Zn4ZrBi2As2 (P4/mmm)

Zn4ZrBi2As2 was built from Zn4ZrP2As2 (P4/mmm; itself a randomly generated crystal) by replacing P by Bi.

The DFT code relaxed the cell in PBEsol, with the DFT code's soft PAW datasets, plane waves to 420 eV, Gaussian smearing of 0.1 eV. A copy was also relaxed with r2SCAN+SOC and the machine-learned potential MACE-MPA-0.

Computing times, on virtual CPUs of a shared Intel Xeon (Granite Rapids) server
Method | k-points | One run
PBEsol | 8×8×3 | 94 s on 1 CPU
r2SCAN+SOC | 8×8×3 | 2.1 min on 8 CPUs
MACE-MPA-0 | n/a | under 1 s on 1 CPU
One run is the wall time to compute the 9-atom cell from scratch, at fixed geometry with those k-points, plus any analysis of its bands, orbitals and charges, which differs between methods.

The density of states is a broadened average over interpolated bands, and can be 20% or more from the value at the Fermi level itself. PBEsol: This metal's shear constants change too much with the k-mesh or smearing to give.

The crystal is tetragonal (P4/mmm). Its primitive cell in POSCAR format:
Zn4ZrBi2As2
1.0
3.9013 0 0
0 3.9013 0
0 0 13.2614
Bi Zn As Zr
2 4 2 1
Direct
0.5 0.5 0.7244
0.5 0.5 0.2756
0.5 0 0.8699
0.5 0 0.1301
0 0.5 0.1301
0 0.5 0.8699
0 0 0.5
0 0 0
0.5 0.5 0.5

At 0 K, MACE-MPA-0 finds a vibration that is very soft or unstable.

Formation energy (eV/atom): PBEsol gives −0.034, r2SCAN+SOC gives −0.099, MACE-MPA-0 gives −0.052
Volume per atom (Å³): PBEsol gives 22.43, r2SCAN+SOC gives 23.16, MACE-MPA-0 gives 23.52
Bulk modulus (GPa): MACE-MPA-0 gives 50
Density of states at E_F (states/eV per atom): PBEsol gives 0.41, r2SCAN+SOC gives 0.32

It has no band gap in PBEsol.